Relaxed structures: In0.125Ga0.875As/In0.5Ga0.5P on In0.125Ga0.875As(001)

Each layer is strained to the substrate's lattice, and an alloy is one quasirandom cell.

A superlattice of the two layers (As24Ga32In16P24), relaxed in r2SCAN:
96
Lattice="8.0681 0 0 0 8.0681 0 0 0 33.9555" pbc="T T T"
Ga 0.001 4.08 0.697
In 0.008 8.034 0.691
Ga 4.031 8.027 0.723
Ga 4.033 4.068 0.75
As 6.064 4.133 2.103
As 2.005 4.061 2.156
As 5.967 7.971 2.171
As 2.102 8.052 2.226
Ga 2.029 2.036 3.584
In 6.045 2.036 3.61
Ga 2.029 6.04 3.618
Ga 6.041 6.036 3.62
As 4.034 6.038 5.035
As 0.002 6.052 5.018
As 0.1 2.016 5.084
As 3.938 2.025 5.098
Ga 0.021 4.047 6.451
Ga 4.02 4.045 6.45
Ga 0.02 8.055 6.452
Ga 4.018 8.054 6.454
As 6.055 0.001 7.845
As 6.041 4.032 7.828
As 2.033 4.046 7.854
As 2.018 8.055 7.872
Ga 2.032 2.028 9.249
Ga 6.041 2.028 9.247
Ga 2.031 6.04 9.248
Ga 6.04 6.04 9.245
As 0.004 2.1 10.617
As 0.015 5.968 10.599
As 4.035 2.006 10.682
As 4.02 6.06 10.665
Ga 0.028 4.045 12.087
Ga 4.022 4.043 12.058
In 0.028 8.058 12.119
Ga 4.015 8.055 12.106
As 6.041 4.114 13.423
As 2.046 4.023 13.523
As 5.955 7.974 13.553
As 2.119 0.016 13.654
Ga 2.069 2.058 15.03
In 6.022 2.051 14.983
Ga 2.056 6.015 14.97
Ga 6.012 6.004 14.962
As 8.065 5.971 16.304
As 0.083 2.104 16.441
As 4.036 6.024 16.422
As 3.974 2.026 16.558
Ga 0.001 4.082 17.848
Ga 4.031 4.069 17.893
Ga 4.033 8.018 17.878
In 8.063 8.027 17.896
P 2.007 4.067 19.143
P 6.055 4.123 19.182
P 2.132 8.047 19.257
P 5.932 7.968 19.296
Ga 6.009 6.007 20.642
In 6.014 2.049 20.671
In 2.058 2.061 20.681
In 2.048 6.017 20.732
P 7.933 6.048 22.016
P 8.067 2.011 22.128
P 4.162 5.939 22.136
P 4.04 2.131 22.249
Ga 4.078 4.072 23.592
In 8.025 4.067 23.582
In 4.074 8.035 23.585
In 8.016 8.027 23.584
P 2.123 4.145 24.928
P 2.01 7.957 25.039
P 5.942 4.036 25.05
P 6.046 0.006 25.162
In 2.047 2.05 26.379
Ga 6.01 2.054 26.399
Ga 2.051 6.017 26.37
Ga 6.016 6.023 26.385
P 8.066 5.943 27.621
P 7.953 2.131 27.727
P 4.036 6.055 27.728
P 4.14 2.009 27.834
Ga 4.064 4.065 29.055
Ga 8.021 4.073 29.067
Ga 4.075 8.032 29.1
In 8.026 8.037 29.063
P 2.024 4.027 30.277
P 2.11 0.014 30.398
P 6.023 4.144 30.421
P 5.957 7.955 30.542
In 2.049 6.012 31.825
In 2.06 2.065 31.869
In 6.01 2.055 31.881
Ga 6.002 6.007 31.899
P 7.991 5.952 33.203
P 0.005 2.127 33.329
P 4.093 6.028 33.335
P 4.031 2.03 33.46
